Relaxed structures: Hf3Sb on amorphous Al2O3

The learned potential PET-MAD made the oxide and the electrode by melting and quenching. DFT then relaxed the atoms toward forces of 0.1 eV/Å.

A periodic stack of oxide and electrode (Al58Hf38O87Sb12), relaxed in r2SCAN:
195
Lattice="10.5 0 0 0 10.5 0 0 0 27.2561" pbc="T T T"
O 8.738 2.319 0.15
O 0.633 6.646 0.304
O 4.252 10.137 0.285
O 6.237 6.614 0.364
O 8.666 8.268 0.39
Al 1.367 2.922 0.471
O 8.879 5.729 0.465
Al 8.262 10.065 0.523
O 3.149 2.427 0.735
Al 4.495 1.227 0.837
O 1.644 9.464 1.035
O 10.471 3.909 1.069
Al 4.969 5.655 1.141
Al 7.27 7.672 1.281
O 0.702 1.424 1.405
O 3.341 6.19 1.46
O 6.798 9.303 1.55
Al 10.289 5.58 1.694
Al 9.079 2.251 1.927
O 8.422 0.565 1.999
O 5.678 1.328 2.126
O 7.714 3.372 2.49
O 5.66 4.901 2.525
Al 6.785 0.012 2.84
Al 1.897 9.412 2.786
O 1.005 6.155 2.876
O 7.247 6.924 2.852
Al 7.54 5.089 3.119
Al 2.703 6.452 3.098
Al 0.861 1.232 3.209
Al 6.35 2.517 3.267
O 9.279 5.48 3.277
O 2.565 0.477 3.359
O 10.078 2.451 3.401
O 2.734 8.116 3.513
O 0.283 9.981 3.471
O 3.195 5.074 4.103
O 5.882 9.408 4.063
O 7.139 1.212 4.21
O 5 3.061 4.245
Al 5.015 4.86 4.218
Al 6.509 7.73 4.226
Al 0.031 6.138 4.377
O 5.151 6.648 4.616
O 6.932 4.713 4.77
O 1.333 1.941 4.998
Al 10.45 3.045 5.034
Al 10.469 9.428 5.118
Al 2.524 0.678 5.154
O 0.678 4.69 5.259
O 0.307 7.663 5.262
O 7.537 7.784 5.574
Al 5.205 9.994 5.655
O 4.153 0.965 5.77
Al 2.462 4.813 5.784
O 1.591 9.833 5.824
Al 7.774 1.21 5.901
O 8.936 2.756 5.879
O 9.084 10.178 5.923
Al 4.867 2.61 5.955
Al 7.62 3.956 6.23
O 2.798 6.517 6.249
Al 4.494 7.061 6.173
O 4.06 8.747 6.192
Al 2.099 8.194 6.327
O 3.989 4.074 6.437
O 6.542 2.546 6.467
O 6.663 10.337 6.58
Al 7.887 9.037 6.686
O 8.026 5.115 7.481
O 5.402 6.389 7.477
O 7.913 8.096 8.182
Al 7.012 6.465 8.26
Sb 1.536 3.779 8.641
Hf 4.144 5.125 8.728
Sb 1.364 7.93 8.855
Sb 8.8 1.349 9.339
Hf 8.866 4.689 9.469
Sb 6.037 3.22 9.562
Sb 3.648 10.482 9.579
Hf 8.746 7.94 10.088
Hf 3.388 2.639 10.617
Hf 4.466 7.9 10.557
Hf 6.282 0.358 10.692
Hf 1.133 5.936 10.821
Hf 0.064 2.91 11.035
Hf 6.642 5.798 11.121
Hf 1.443 9.5 11.29
Sb 3.817 5.23 11.662
Hf 9.075 0.037 11.886
Hf 7.547 2.874 12.05
Hf 9.276 5.086 12.52
Hf 6.769 8.422 12.597
Sb 1.817 1.732 12.845
Hf 4.15 10.178 12.842
Hf 10.152 7.765 12.861
Hf 2.817 7.539 13.256
Hf 1.637 4.695 13.529
Hf 6.592 0.765 13.866
Hf 4.406 2.91 13.894
Hf 5.398 5.946 14.011
Hf 9.662 1.943 14.375
Hf 1.488 9.912 14.412
Hf 8.961 9.544 14.719
Hf 7.969 6.733 14.903
Hf 7.089 3.605 15.486
Sb 9.932 4.599 15.55
Hf 5.612 8.763 15.454
Hf 1.958 2.678 15.714
Hf 3.175 6.077 15.911
Hf 0.407 7.388 15.942
Hf 4.337 0.976 16.278
Hf 7.525 0.857 16.62
Hf 0.317 0.174 16.9
Sb 2.875 8.876 16.873
Sb 6.011 6.004 16.965
Sb 8.482 8.598 17.352
Hf 4.23 3.8 17.593
Hf 9.573 2.759 17.782
Hf 1.266 5.044 17.878
Hf 8.765 5.745 18.089
Sb 2.042 2.012 18.56
Hf 6.849 2.919 18.584
O 4.426 4.851 19.716
O 1.623 5.882 19.711
O 7.426 4.564 19.925
O 9.212 6.794 19.984
O 6.221 1.868 20.323
Al 5.97 5.408 20.369
O 6.389 7.117 20.513
Al 3.105 5.556 20.6
Al 8.981 3.757 20.697
Al 0.219 6.306 20.73
O 7.715 9.452 20.768
Al 8.082 7.787 20.917
Al 6.648 0.237 20.984
O 3.755 7.032 21.445
Al 5.212 8.053 21.497
O 5.043 9.834 21.509
O 10.185 4.825 21.683
Al 6.167 2.814 21.861
O 0.926 7.371 21.955
O 5.76 4.653 22.064
O 2.451 4.954 22.144
O 8.011 3.141 22.184
O 6.775 1.007 22.581
O 8.708 7.437 22.605
O 4.547 2.207 22.689
Al 4.499 0.367 22.831
Al 2.521 6.761 22.905
Al 0.889 4.67 22.979
O 6.035 7.555 22.985
O 2.705 0.601 23.253
Al 2.845 2.411 23.432
Al 5.575 5.852 23.359
Al 7.996 1.928 23.46
Al 10.336 7.446 23.488
O 1.186 3.018 23.585
O 2.952 8.388 23.779
O 1.056 6.131 23.998
O 0.203 9.233 23.954
O 3.989 6.105 24.068
Al 7.618 7.556 24.055
O 9.439 1.268 24.245
Al 1.901 9.756 24.151
O 5.069 0.264 24.52
O 7.761 9.34 24.532
O 6.799 5.936 24.66
O 6.882 2.394 24.755
Al 5.179 1.98 24.898
Al 0.064 2.546 24.939
O 3.66 2.89 24.932
Al 9.375 10.039 24.868
Al 4.045 7.608 24.987
O 9.254 7.263 25.053
O 9.748 3.975 25.359
Al 6.264 9.802 25.449
O 5.512 8.275 25.545
O 1.97 10.045 25.878
O 0.993 1.92 26.263
Al 6.409 5.438 26.284
O 3.037 7.52 26.445
O 7.117 0.357 26.594
Al 7.146 2.235 26.6
Al 3.71 3.483 26.624
O 9.749 10.243 26.596
O 5.278 2.192 26.716
O 7.263 4.039 26.716
O 4.76 4.887 26.79
Al 9.605 7.072 26.76
O 2.18 4.405 26.869
Al 9.054 4.064 26.963
Al 2.922 9.184 27.109
Al 0.832 0.302 27.181
Al 2.263 6.125 27.239

A periodic stack of oxide and electrode (Al58Hf38O87Sb12), relaxed in r2SCAN:
195
Lattice="10.5 0 0 0 10.5 0 0 0 26.2813" pbc="T T T"
O 9.904 0.658 0.046
O 7.09 2.161 0.281
O 2.396 1.408 0.487
O 6.79 7.284 0.492
O 2.165 9.523 0.535
Al 2.133 7.656 0.714
Al 8.246 0.931 0.873
O 4.045 7.701 0.94
Al 0.321 9.7 0.944
O 5.073 3.338 1.105
Al 6.879 3.862 1.145
O 0.228 2.886 1.253
Al 1.365 4.361 1.3
O 2.217 6.056 1.512
O 0.546 8.02 1.644
Al 2.538 0.327 1.937
O 10.301 5.149 1.894
O 6.622 5.335 2.233
Al 7.096 7.009 2.257
O 7.935 3.35 2.441
O 0.827 0.158 2.487
O 8.632 0.509 2.48
Al 9.653 3.581 2.463
Al 4.103 3.071 2.566
O 2.601 3.959 2.582
Al 10.41 6.731 2.646
Al 4.338 7.997 2.664
O 3.608 1.427 3.035
O 8.701 7.215 2.982
O 6.053 8.242 3.043
O 3.514 9.491 3.069
Al 2.586 5.616 3.207
Al 9.992 0.835 3.518
O 4.026 6.514 3.686
Al 7.094 4.373 3.839
O 10.118 2.624 3.873
O 5.22 3.646 3.858
O 1.135 6.309 3.903
Al 4.081 0.228 4.26
O 8.881 5.012 4.356
O 5.888 0.214 4.551
O 6.71 6.057 4.716
Al 6.314 8.991 4.69
Al 8.41 6.729 4.769
O 9.78 0.07 5.11
O 7.566 3.066 5.098
O 2.661 3.654 5.201
Al 5.056 6.416 5.211
Al 9.437 3.596 5.295
O 7.816 8.456 5.299
Al 4.34 3.604 5.404
Al 6.623 1.631 5.495
O 9.942 7.361 5.576
O 4.992 8.159 5.61
Al 0.948 6.404 5.698
Al 9.4 9.019 5.874
O 3.461 10.393 5.9
O 0.428 4.737 6.092
O 2.383 7.324 6.109
O 5.003 2.144 6.161
Al 1.391 3.246 6.329
O 4.815 5.045 6.31
O 10.239 2.44 6.433
Al 3.429 8.65 6.519
O 7.614 0.999 6.783
Al 9.446 0.94 6.937
Al 3.921 1.137 7.313
O 2.349 2.11 7.368
O 9.662 9.711 7.449
Hf 5.287 4.457 8.31
Hf 6.941 1.681 8.678
Sb 2.35 9.139 9.003
Sb 10.274 6.572 9.158
Hf 1.904 1.987 9.396
Hf 4.705 7.094 9.37
Sb 7.328 8.518 9.377
Hf 10.146 10.058 9.449
Hf 9.44 2.455 9.773
Sb 2.762 4.828 9.802
Hf 7.555 5.554 9.835
Hf 4.95 10.203 9.81
Hf 4.678 2.408 10.534
Hf 7.771 0.236 11.279
Hf 10.219 4.714 11.447
Hf 2.015 7.25 11.397
Hf 9.407 8.072 11.573
Hf 2.52 10.427 11.645
Hf 5.085 5.299 11.699
Hf 7.381 3.144 11.752
Hf 5.913 8.186 11.935
Hf 2.485 3.23 12.283
Hf 10.399 1.51 12.464
Sb 7.788 5.995 12.751
Hf 5.205 0.619 12.891
Hf 0.118 6.318 13.701
Sb 3.214 5.677 13.799
Hf 0.601 9.208 13.809
Sb 7.837 1.278 14.062
Hf 3.796 8.693 14.133
Hf 2.446 1.105 14.348
Hf 7.908 8.843 14.257
Hf 8.656 3.902 14.639
Hf 4.626 3.28 14.992
Hf 5.949 6.385 15.018
Hf 1.179 3.899 15.071
Hf 10.343 1.318 15.717
Hf 1.823 7.141 15.806
Sb 4.779 0.445 15.986
Hf 9.299 6.315 16.347
Sb 9.79 9.135 16.648
Sb 6.924 4.362 16.9
Hf 2.124 9.79 16.999
Hf 7.408 1.456 17.063
Sb 4.322 7.698 17.096
Hf 2.425 2.244 17.172
Hf 6.89 8.867 17.261
Hf 4.091 4.878 17.531
Hf 9.657 3.451 17.552
Sb 1.263 5.316 17.894
O 7.138 10.486 18.943
O 7.719 8.002 19.124
Al 3.306 0.349 19.167
O 1.937 9.663 19.182
O 4.682 1.604 19.328
O 4.635 4.308 19.54
O 2.267 1.874 19.694
Al 8.892 1.926 19.702
O 10.132 3.212 19.684
O 9.767 0.383 19.811
Al 8.541 9.497 19.808
Al 5.821 0.495 20.041
O 4.54 9.741 20.057
Al 3.755 2.876 20.153
Al 7.367 6.781 20.303
Al 0.603 9.826 20.256
O 5.535 6.864 20.388
Al 1.129 2.988 20.498
O 9.986 8.498 20.565
O 7.265 4.976 20.691
Al 5.48 5.149 20.777
O 2.397 4.14 20.868
Al 4.587 8.249 20.954
O 8.399 2.265 21.463
O 8.079 9.785 21.536
O 6.154 1.118 21.61
O 4.08 2.636 21.942
Al 8.216 3.992 21.871
O 7.935 7.184 21.909
O 3.172 8.188 22.014
O 1.128 10.185 21.964
O 0.786 2.462 22.193
Al 9.199 8.436 22.208
Al 3.288 4.156 22.359
O 4.817 5.084 22.439
O 5.554 8.635 22.399
Al 7.773 0.792 22.455
O 9.64 4.621 22.727
Al 1.717 8.726 22.81
Al 5.151 1.641 23.041
Al 0.523 0.953 23.07
O 0.216 7.865 23.117
Al 6.874 7.837 23.204
Al 0.546 3.795 23.334
O 7.319 4.081 23.418
O 9.364 0.51 23.515
O 2.111 4.656 23.547
Al 4.17 9.143 23.453
O 4.041 0.401 23.621
O 6.653 0.804 23.925
O 8.258 8.658 23.915
Al 5.706 4.762 24.035
O 6.534 6.47 24.304
O 2.57 9.127 24.298
O 5.089 3.046 24.432
O 1.441 1.173 24.539
Al 8.786 4.333 24.51
O 10.179 3.234 24.788
Al 0.078 7.344 24.816
O 5.295 8.699 24.87
O 9.334 6.104 25.007
Al 9.031 9.973 24.988
Al 2.621 5.289 25.176
O 4.365 5.716 25.179
Al 2.848 0.253 25.325
Al 6.101 10.261 25.258
O 1.662 6.797 25.411
Al 7.732 6.385 25.628
O 10.199 8.815 25.677
O 7.547 4.649 25.933
Al 5.142 7.226 25.894
Al 0.833 2.17 26.019
Al 5.356 2.249 26.024
O 1.951 3.936 26
O 4.757 0.595 26.059
O 7.614 10.086 26.122

A periodic stack of oxide and electrode (Al58Hf38O87Sb12), relaxed in r2SCAN:
195
Lattice="10.5 0 0 0 10.5 0 0 0 27.6931" pbc="T T T"
O 3.138 1.932 0.108
O 0.132 0.101 0.186
O 8.44 8.494 0.152
O 8.122 1.85 0.4
O 5.804 7.575 0.37
O 5.86 0.274 0.481
Al 6.643 9.114 0.509
Al 6.665 6.106 0.711
Al 9.537 7.282 0.904
Al 9.627 1.212 0.998
Al 3.702 6.177 1.175
Al 2.008 8.805 1.378
Al 2.089 1.512 1.479
O 5.27 5.247 1.489
O 8.137 6.466 1.718
O 0.613 7.654 1.722
Al 7.037 1.052 1.799
O 0.445 2.095 1.838
O 3.41 7.765 2.018
O 2.401 5.264 2.062
O 2.333 10.39 2.101
O 6.994 9.705 2.232
O 6.094 2.419 2.325
O 8.822 0.964 2.607
Al 5.754 4.027 2.798
O 2.722 2.262 2.986
Al 1.206 6.333 3.033
Al 2.679 4.006 3.32
O 10.088 5.619 3.331
Al 8.362 6.065 3.431
Al 10.247 1.526 3.462
O 7.154 4.731 3.683
O 4.321 4.433 3.822
Al 3.772 8.021 3.836
Al 6.994 9.052 3.841
Al 2.612 0.59 3.879
O 1.933 7.546 4.132
O 8.287 7.774 4.068
O 5.62 7.92 4.119
O 0.813 0.292 4.226
O 3.726 9.741 4.299
O 1.622 4.863 4.434
O 10.134 2.837 4.579
Al 10.399 4.595 4.868
O 6.972 10.356 5.121
O 3.009 1.295 5.502
O 5.74 2.98 5.524
Al 7.149 4.299 5.483
Al 4.33 5.135 5.454
O 8.813 5.574 5.465
O 3.824 6.858 5.485
Al 8.856 7.414 5.729
Al 0.574 9.924 5.803
Al 5.625 7.388 5.884
O 10.448 8.197 5.916
O 5.968 5.602 5.976
Al 1.862 7.565 5.954
Al 6.765 1.528 6.124
O 8.056 2.829 6.053
Al 3.84 10.15 6.103
Al 4.198 2.371 6.245
Al 9.784 2.444 6.375
O 3.375 3.986 6.395
O 2.191 9.301 6.362
O 10.023 0.635 6.519
O 7.359 7.959 6.524
O 5.087 0.893 6.733
O 0.268 4.015 6.654
O 5.053 8.888 6.713
Al 6.685 9.615 6.8
Al 1.908 4.55 7.265
O 1.765 6.362 7.267
O 7.5 0.499 7.541
Hf 9.319 0.658 8.558
Sb 1.759 1.1 9.014
Hf 10.45 3.56 9.006
Sb 5.712 3.895 9.122
Hf 1.711 6.371 9.445
Sb 8.603 8.657 9.807
Hf 2.942 3.549 9.907
Hf 7.938 5.815 9.899
Hf 8.091 2.869 10.439
Sb 3.679 8.375 10.375
Hf 0.865 9.297 10.648
Hf 4.598 5.761 11.147
Hf 3.326 0.598 11.557
Hf 0.417 1.829 11.589
Hf 10.324 4.904 11.585
Hf 6.381 8.317 11.626
Hf 5.403 3.018 12.063
Hf 8.69 0.049 12.253
Hf 9.502 7.629 12.463
Hf 7.322 5.594 12.72
Hf 1.972 6.847 12.691
Hf 2.574 3.84 12.793
Sb 8.588 2.984 13.333
Sb 5.984 0.434 13.429
Hf 1.112 9.868 13.533
Hf 4.149 8.71 13.748
Hf 4.552 5.682 14.248
Hf 7.334 8.421 14.438
Hf 3.396 1.487 14.52
Hf 10.316 5.494 14.518
Hf 0.475 2.082 14.814
Hf 5.943 2.958 15.237
Hf 8.319 0.779 15.403
Sb 7.393 5.709 15.634
Hf 2.317 7.503 15.669
Hf 10.031 8.664 15.859
Hf 2.409 4.248 15.975
Hf 5.226 10.383 16.312
Hf 1.765 0.005 16.575
Hf 9.041 3.536 16.557
Hf 5.279 7.465 16.703
Hf 5.294 4.67 17.372
Sb 0.224 6.083 17.411
Sb 7.611 9.052 17.477
Hf 3.938 2.207 17.552
Sb 0.986 2.555 17.886
Sb 6.879 2.081 17.999
Hf 9.486 0.637 18.16
Sb 3.408 8.898 18.311
Hf 2.916 6.021 18.629
O 9.489 0.875 20.257
O 2.813 5.858 20.521
Al 8.075 2.181 20.683
O 10.45 9.127 20.657
O 6.851 6.211 20.85
Al 0.825 0.17 20.985
Al 3.612 8.894 21.024
O 6.818 3.492 21.093
O 2.59 10.366 21.082
O 1.296 1.953 21.175
O 9.547 6.019 21.241
O 5.472 9.086 21.175
O 4.823 1.356 21.263
O 9.215 3.411 21.295
Al 8.006 4.98 21.373
Al 9.772 7.716 21.397
O 3.535 3.428 21.548
Al 3.021 1.61 21.585
Al 6.625 7.738 21.564
Al 8.987 10.206 21.594
O 7.521 0.765 21.738
Al 5.267 3.029 21.712
O 8.204 8.598 21.761
Al 5.883 0.133 21.94
Al 0.279 3.112 22.01
Al 2.73 4.964 21.987
O 1.017 4.681 22.444
O 3.323 7.931 22.41
O 10.455 0.14 22.648
Al 10.071 5.693 23.064
O 10.448 7.463 23.072
O 8.232 5.289 23.197
O 6.072 7.349 23.258
O 2.805 1.32 23.35
O 5.316 2.854 23.482
O 3.724 5.423 23.453
O 5.391 0.039 23.624
Al 4.294 7.152 23.58
O 0.202 2.523 23.704
Al 1.127 0.896 23.905
Al 7.045 6.16 24.184
Al 4.332 1.507 24.278
Al 0.61 8.339 24.407
Al 4.668 4.199 24.473
O 1.55 9.791 24.675
O 10.313 5.214 24.873
O 5.849 5.281 25.021
O 4.251 8.14 25.141
Al 5.333 9.607 25.141
O 3.605 3.012 25.244
Al 10.478 3.386 25.215
O 1.604 7.146 25.294
O 8.134 6.825 25.437
O 9.945 9.026 25.603
O 4.403 0.494 25.808
O 1.107 1.451 25.761
O 8.916 3.493 26.011
O 6.814 9.312 26.005
Al 8.347 8.481 26.078
Al 8.893 5.363 26.226
Al 2.359 2.592 26.349
Al 2.933 7.812 26.27
O 1.288 3.971 26.404
Al 1.159 5.765 26.357
Al 0.846 10.127 26.377
O 5.882 2.701 26.712
Al 7.486 3.152 27.056
Al 4.905 1.404 27.255
O 10.143 6.165 27.296
O 2.872 6.32 27.267
O 2.156 9.05 27.277
O 7.528 4.939 27.391

A periodic stack of oxide and electrode (Al58Hf38O87Sb12), relaxed in r2SCAN:
195
Lattice="10.5 0 0 0 10.5 0 0 0 26.626" pbc="T T T"
O 8.881 5.344 0.037
O 8.207 0.1 0.171
Al 7.704 6.668 0.435
O 4.559 10.266 0.722
O 3.232 5.201 0.904
O 3.659 8.037 0.96
O 5.079 2.159 1.058
Al 5.04 5.353 1.119
Al 0.848 1.734 1.169
Al 2.087 7.133 1.159
Al 2.76 9.725 1.181
Al 6.728 2.753 1.285
O 0.61 5.883 1.318
O 7.04 8.211 1.337
O 1.689 3.255 1.521
Al 5.278 8.165 1.714
Al 8.533 0.383 1.863
O 2.184 0.791 1.909
O 1.397 8.712 1.892
O 6.312 4.307 2.002
Al 5.287 0.624 2.188
O 9.897 1.543 2.203
O 7.035 1.251 2.278
O 8.186 6.244 2.267
Al 2.015 4.801 2.486
O 5.356 6.532 2.517
O 9.146 9.426 2.561
Al 9.933 5.833 2.673
Al 8.107 8.055 2.801
O 2.501 6.49 2.865
Al 2.793 2.136 3.028
O 5.353 9.418 2.979
O 3.266 3.845 3.355
Al 0.463 8.8 3.434
O 4.31 1.328 3.538
Al 6.574 5.472 3.454
O 9.825 7.337 3.648
O 0.473 4.785 3.665
Al 10.329 1.348 3.908
O 1.414 2.063 4.183
Al 2.952 7.024 4.438
O 7.281 7.983 4.408
O 0.282 10.237 4.407
O 1.749 8.279 4.684
Al 5.727 8.921 4.651
O 8.797 1.166 4.758
O 5.529 4.814 4.769
O 7.909 5.417 4.824
Al 3.885 4.249 4.986
Al 8.867 6.99 5.226
O 4.184 8.155 5.213
Al 4.65 1.351 5.354
Al 0.895 4.917 5.442
O 2.636 5.516 5.362
O 5.93 10.486 5.43
O 6.254 2.442 5.582
Al 7.343 1.095 5.782
O 3.534 2.735 5.808
O 3.068 0.352 5.914
Al 1.888 1.882 5.946
Al 2.727 9.138 5.927
Al 9.727 10.345 5.904
Al 6.941 4.123 5.999
O 9.587 8.531 6.013
O 10.337 6.172 6.101
O 0.861 3.451 6.39
O 0.348 1.091 6.657
O 8.44 3.335 6.92
O 8.297 0.181 6.967
Al 0.223 7.626 7.075
O 1.886 8.327 7.32
Al 10.078 2.644 7.433
Sb 5.595 5.136 8.18
Hf 8.327 0.234 9.011
Sb 5.703 1.424 9
Hf 7.833 3.491 9.033
Sb 9.126 7.857 9.183
Sb 2.384 4.324 9.336
Hf 1.982 8.124 9.458
Sb 1.151 0.242 9.984
Sb 4.708 7.999 10.331
Hf 10.299 5.385 10.394
Hf 7.03 6.211 10.501
Hf 3.96 0.158 10.843
Hf 9.881 2.235 10.771
Hf 5.108 3.605 11.042
Hf 7.109 1.286 11.678
Hf 3.243 5.78 11.667
Hf 9.313 9.596 11.661
Hf 2.236 2.704 11.925
Hf 8.254 4.105 12.149
Sb 0.989 7.504 12.173
Hf 6.571 8.873 12.603
Hf 8.751 6.808 13.125
Hf 1.365 10.366 13.132
Hf 3.71 8.428 13.242
Hf 0.605 4.724 13.378
Hf 5.909 5.9 13.361
Hf 4.124 1.069 13.496
Hf 9.231 1.642 13.978
Hf 3.528 4.242 14.187
Sb 6.466 2.859 14.335
Sb 9.011 9.375 14.598
Hf 1.759 2.098 14.987
Hf 0.986 7.479 15.104
Hf 8.829 4.678 15.243
Hf 6.186 10.436 15.357
Hf 6.97 7.459 15.652
Hf 3.045 9.821 15.764
Hf 3.97 6.882 15.855
Hf 4.374 2.213 16.513
Hf 1.494 4.883 16.554
Hf 6.096 4.852 16.581
Sb 10.048 2.553 16.789
Hf 0.107 10.092 17.276
Hf 9.444 6.726 17.438
Hf 7.333 1.952 17.483
Hf 1.775 7.64 17.903
Sb 7.677 9.424 17.882
Hf 4.747 10.168 18.135
Sb 3.749 5.249 18.395
Hf 5.736 7.389 18.627
O 9.12 5.934 19.291
O 0.303 0.447 19.371
O 3.372 0.157 19.637
O 8.011 1.783 19.66
Al 1.688 9.863 19.774
Al 10.327 7.256 20.003
Al 9.744 1.618 20.182
O 1.628 8.02 20.173
O 10.364 3.326 20.436
Al 9.184 4.71 20.546
O 5.101 2.611 20.623
O 6.259 7.367 20.615
Al 3.71 1.479 20.72
Al 6.849 2.494 20.795
O 7.598 4.026 21.006
O 0.631 5.868 20.985
O 2.66 2.819 21.071
O 9.307 8.103 21.118
Al 1.431 4.119 21.19
Al 4.182 3.972 21.536
O 2.937 5.241 21.53
Al 2.219 6.88 21.509
Al 7.642 8.106 21.555
O 1.828 10.143 21.673
O 3.781 7.865 21.762
O 9.631 0.868 21.915
O 5.516 5.127 21.934
O 8.953 5.572 22.121
O 7.149 9.636 22.111
O 4.261 0.534 22.17
Al 5.222 6.862 22.153
Al 7.273 5.16 22.442
Al 3.392 9.499 22.357
O 6.853 1.767 22.469
Al 8.036 0.443 22.687
Al 0.609 0.31 22.765
O 0.825 4.243 22.847
Al 0.01 5.877 22.911
O 6.904 7.061 22.985
O 1.322 7.178 23.116
Al 5.224 1.588 23.197
O 4.529 3.224 23.226
O 1.213 1.673 23.793
O 4.824 6.331 24.086
O 3.341 9.043 24.057
Al 0.549 3.287 24.235
O 6.991 4.564 24.178
O 0.701 9.772 24.216
Al 5.132 4.578 24.27
O 8.235 0.256 24.435
O 9.816 5.58 24.514
Al 1.691 8.282 24.537
O 9.369 2.893 24.625
O 4.926 0.933 24.841
Al 6.265 7.185 24.805
Al 8.447 4.307 25.242
O 5.85 8.927 25.241
Al 1.459 0.672 25.274
Al 4.287 9.768 25.481
O 1.189 4.269 25.632
O 7.951 7.705 25.56
Al 7.581 9.456 25.58
Al 8.82 1.486 25.688
O 4.443 3.837 25.777
O 1.368 7.208 25.973
O 2.636 2.033 26.061
Al 4.402 2.041 26.094
Al 0.174 5.771 26.071
O 2.448 9.92 26.071
O 0.094 1.242 26.293
O 7.75 2.803 26.469
Al 2.617 3.819 26.528
O 6.061 6.162 26.484
